Relaxed structures from a DFT study of these cases:
- Ti (P63/mmc)
- pseudomorphic Ti on Au(111)

They can include metastable forms and reference structures, such as a clean host or a free molecule. Learned potentials proposed many of the starting structures, and made any amorphous part.

Whole layers (Au8Ti, net moment 1.1 μB), relaxed in r2SCAN+rVV10 with the first 2 atoms held:
9
Lattice="2.8996 0 0 1.4498 2.5112 0 0 0 38.6" pbc="T T F"
Au 1.45 0.837 2
Au 2.9 1.674 4.367
Au 0 0 6.73
Au 1.45 0.838 9.101
Au 2.9 1.675 11.472
Au 2.9 0.001 13.844
Au 1.45 0.838 16.231
Au 2.9 1.675 18.664
Ti 2.9 0.001 20.862

Whole layers (Au8Ti, net moment 1.1 μB), relaxed in r2SCAN+rVV10 with the first 2 atoms held:
9
Lattice="2.8996 0 0 1.4498 2.5112 0 0 0 38.6" pbc="T T F"
Au 1.45 0.837 2
Au 2.9 1.674 4.367
Au 2.9 0.001 6.73
Au 1.45 0.839 9.101
Au 2.9 1.678 11.471
Au 2.9 0.004 13.845
Au 1.45 0.842 16.236
Au 2.9 1.681 18.682
Ti 1.45 0.844 20.885

Whole layers (Au8Ti, net moment 0.9 μB), relaxed in PBEsol with the first 2 atoms held:
9
Lattice="2.8872 0 0 1.4436 2.5004 0 0 0 38.4352" pbc="T T F"
Au 1.444 0.834 1.992
Au 2.887 1.667 4.349
Au 0 0 6.698
Au 1.444 0.834 9.058
Au 2.887 1.668 11.418
Au 2.887 0.001 13.779
Au 1.443 0.834 16.153
Au 2.887 1.668 18.57
Ti 2.887 0.001 20.764

Whole layers (Au8Ti, net moment 0.9 μB), relaxed in rev-vdW-DF2 with the first 2 atoms held:
9
Lattice="2.9225 0 0 1.4612 2.5309 0 0 0 38.9042" pbc="T T F"
Au 1.461 0.844 2.016
Au 2.922 1.687 4.402
Au 1.461 2.53 6.781
Au 1.461 0.841 9.171
Au 2.922 1.684 11.559
Au 1.461 2.526 13.95
Au 1.461 0.838 16.357
Au 2.923 1.68 18.809
Ti 1.461 2.523 21.007

Whole layers (Au8Ti, net moment 1 μB), relaxed in RPBE with the first 2 atoms held:
9
Lattice="2.9686 0 0 1.4843 2.5709 0 0 0 39.5179" pbc="T T F"
Au 1.484 0.857 2.048
Au 2.969 1.714 4.471
Au 0 0 6.888
Au 1.484 0.857 9.315
Au 2.969 1.714 11.74
Au 0 0.001 14.17
Au 1.484 0.858 16.617
Au 2.969 1.715 19.118
Ti 2.969 0.001 21.334

Whole layers (Au8Ti2, net moment 1 μB), relaxed in r2SCAN+rVV10 with the first 2 atoms held:
10
Lattice="2.8996 0 0 1.4498 2.5112 0 0 0 38.6" pbc="T T F"
Au 1.45 0.837 2
Au 2.9 1.674 4.367
Au 0 0.001 6.731
Au 1.45 0.838 9.103
Au 2.901 1.676 11.473
Au 0.001 0.003 13.847
Au 1.451 0.84 16.237
Au 2.901 1.677 18.675
Ti 2.901 0.003 20.889
Ti 1.451 0.84 23.058

Whole layers (Au8Ti2, net moment 1 μB), relaxed in r2SCAN+rVV10 with the first 2 atoms held:
10
Lattice="2.8996 0 0 1.4498 2.5112 0 0 0 38.6" pbc="T T F"
Au 1.45 0.837 2
Au 2.9 1.674 4.367
Au 0.002 0.002 6.73
Au 1.454 0.841 9.101
Au 2.906 1.68 11.472
Au 0.008 0.008 13.844
Au 1.46 0.847 16.23
Au 2.911 1.685 18.665
Ti 0.012 0.011 20.895
Ti 2.912 1.686 23.085

Whole layers (Au8Ti2, net moment 0.4 μB), relaxed in PBEsol with the first 2 atoms held:
10
Lattice="2.8872 0 0 1.4436 2.5004 0 0 0 38.4352" pbc="T T F"
Au 1.444 0.834 1.992
Au 2.887 1.667 4.349
Au 1.443 2.5 6.699
Au 1.443 0.832 9.059
Au 2.887 1.665 11.418
Au 1.443 2.497 13.78
Au 1.442 0.828 16.155
Au 2.885 1.66 18.575
Ti 1.441 2.492 20.779
Ti 1.441 0.825 22.911

Whole layers (Au8Ti2, net moment 0.4 μB), relaxed in rev-vdW-DF2 with the first 2 atoms held:
10
Lattice="2.9225 0 0 1.4612 2.5309 0 0 0 38.9042" pbc="T T F"
Au 1.461 0.844 2.016
Au 2.922 1.687 4.402
Au 1.461 2.531 6.782
Au 1.461 0.843 9.171
Au 2.922 1.687 11.559
Au 1.461 2.53 13.951
Au 1.461 0.842 16.358
Au 2.922 1.685 18.813
Ti 1.461 2.528 21.018
Ti 1.46 0.841 23.15

Whole layers (Au8Ti2, net moment 0.9 μB), relaxed in RPBE with the first 2 atoms held:
10
Lattice="2.9686 0 0 1.4843 2.5709 0 0 0 39.5179" pbc="T T F"
Au 1.484 0.857 2.048
Au 2.969 1.714 4.471
Au 0.001 0.002 6.889
Au 1.486 0.861 9.317
Au 2.971 1.72 11.743
Au 2.972 0.008 14.175
Au 1.489 0.867 16.626
Au 2.974 1.726 19.133
Ti 2.974 0.012 21.367
Ti 1.49 0.87 23.537

Whole layers (Au8Ti3, net moment 1.3 μB), relaxed in r2SCAN+rVV10 with the first 2 atoms held:
11
Lattice="2.8996 0 0 1.4498 2.5112 0 0 0 38.6" pbc="T T F"
Au 1.45 0.837 2
Au 2.9 1.674 4.367
Au 2.9 0.001 6.73
Au 1.45 0.839 9.101
Au 2.9 1.677 11.472
Au 2.9 0.003 13.845
Au 1.45 0.841 16.233
Au 2.9 1.678 18.669
Ti 2.899 0.004 20.881
Ti 1.449 0.841 23.177
Ti 2.899 1.678 25.443

Whole layers (Au8Ti3, net moment 1.3 μB), relaxed in r2SCAN+rVV10 with the first 2 atoms held:
11
Lattice="2.8996 0 0 1.4498 2.5112 0 0 0 38.6" pbc="T T F"
Au 1.45 0.837 2
Au 2.9 1.674 4.367
Au 2.896 0.001 6.73
Au 1.442 0.838 9.102
Au 2.888 1.675 11.472
Au 2.884 0.002 13.846
Au 1.431 0.839 16.234
Au 2.877 1.677 18.669
Ti 2.877 0.003 20.88
Ti 1.427 0.841 23.168
Ti 2.877 0.004 25.425

Whole layers (Au8Ti3), relaxed in PBEsol with the first 2 atoms held:
11
Lattice="2.8872 0 0 1.4436 2.5004 0 0 0 38.4352" pbc="T T F"
Au 1.444 0.834 1.992
Au 2.887 1.667 4.349
Au 2.886 0 6.699
Au 1.442 0.834 9.059
Au 2.885 1.667 11.418
Au 2.885 0.001 13.779
Au 1.441 0.834 16.152
Au 2.884 1.668 18.573
Ti 2.884 0.001 20.79
Ti 1.441 0.834 23.078
Ti 2.884 0.001 25.246

Whole layers (Au8Ti3), relaxed in rev-vdW-DF2 with the first 2 atoms held:
11
Lattice="2.9225 0 0 1.4612 2.5309 0 0 0 38.9042" pbc="T T F"
Au 1.461 0.844 2.016
Au 2.922 1.687 4.402
Au 0.001 0 6.782
Au 1.464 0.843 9.171
Au 2.926 1.687 11.559
Au 1.466 2.53 13.949
Au 1.467 0.843 16.355
Au 2.929 1.687 18.811
Ti 1.468 2.53 21.029
Ti 1.468 0.843 23.311
Ti 1.468 2.53 25.481

Whole layers (Au8Ti3, net moment 1 μB), relaxed in RPBE with the first 2 atoms held:
11
Lattice="2.9686 0 0 1.4843 2.5709 0 0 0 39.5179" pbc="T T F"
Au 1.484 0.857 2.048
Au 2.969 1.714 4.471
Au 1.486 2.57 6.889
Au 1.487 0.855 9.315
Au 2.973 1.712 11.741
Au 1.489 2.567 14.172
Au 1.49 0.853 16.621
Au 2.974 1.709 19.126
Ti 1.489 2.565 21.363
Ti 1.489 0.851 23.667
Ti 1.489 2.565 25.912

Whole layers (Au8Ti), relaxed in r2SCAN+rVV10 with the first 2 atoms held:
9
Lattice="2.8996 0 0 1.4498 2.5112 0 0 0 38.6" pbc="T T F"
Au 1.45 0.837 2
Au 2.9 1.674 4.367
Au 1.45 2.509 6.729
Au 1.45 0.832 9.102
Au 2.9 1.667 11.473
Au 1.45 2.503 13.866
Au 1.45 0.829 16.293
Ti 2.9 1.666 18.508
Au 1.45 2.503 20.711

Whole layers (Au8Ti), relaxed in r2SCAN+rVV10 with the first 2 atoms held:
9
Lattice="2.8996 0 0 1.4498 2.5112 0 0 0 38.6" pbc="T T F"
Au 1.45 0.837 2
Au 2.9 1.674 4.367
Au 2.898 0.001 6.73
Au 1.446 0.839 9.104
Au 2.894 1.678 11.475
Au 2.894 0.005 13.869
Au 1.443 0.844 16.301
Ti 2.893 1.681 18.51
Au 1.443 0.844 20.702

Whole layers (Au8Ti), relaxed in PBEsol with the first 2 atoms held:
9
Lattice="2.8872 0 0 1.4436 2.5004 0 0 0 38.4352" pbc="T T F"
Au 1.444 0.834 1.992
Au 2.887 1.667 4.349
Au 2.885 0.002 6.698
Au 1.439 0.838 9.06
Au 2.881 1.673 11.419
Au 2.878 0.008 13.796
Au 1.432 0.844 16.214
Ti 2.875 1.678 18.418
Au 1.431 0.844 20.606

Whole layers (Au8Ti), relaxed in rev-vdW-DF2 with the first 2 atoms held:
9
Lattice="2.9225 0 0 1.4612 2.5309 0 0 0 38.9042" pbc="T T F"
Au 1.461 0.844 2.016
Au 2.922 1.687 4.402
Au 2.917 0.006 6.782
Au 1.45 0.856 9.174
Au 2.905 1.706 11.564
Au 2.9 0.025 13.976
Au 1.433 0.875 16.426
Ti 2.891 1.722 18.634
Au 1.43 0.878 20.825

Whole layers (Au8Ti), relaxed in RPBE with the first 2 atoms held:
9
Lattice="2.9686 0 0 1.4843 2.5709 0 0 0 39.5179" pbc="T T F"
Au 1.484 0.857 2.048
Au 2.969 1.714 4.471
Au 4.448 2.568 6.888
Au 1.474 0.851 9.319
Au 2.953 1.704 11.747
Au 4.433 2.558 14.202
Au 1.461 0.841 16.703
Ti 2.945 1.697 18.934
Au 1.46 0.84 21.152
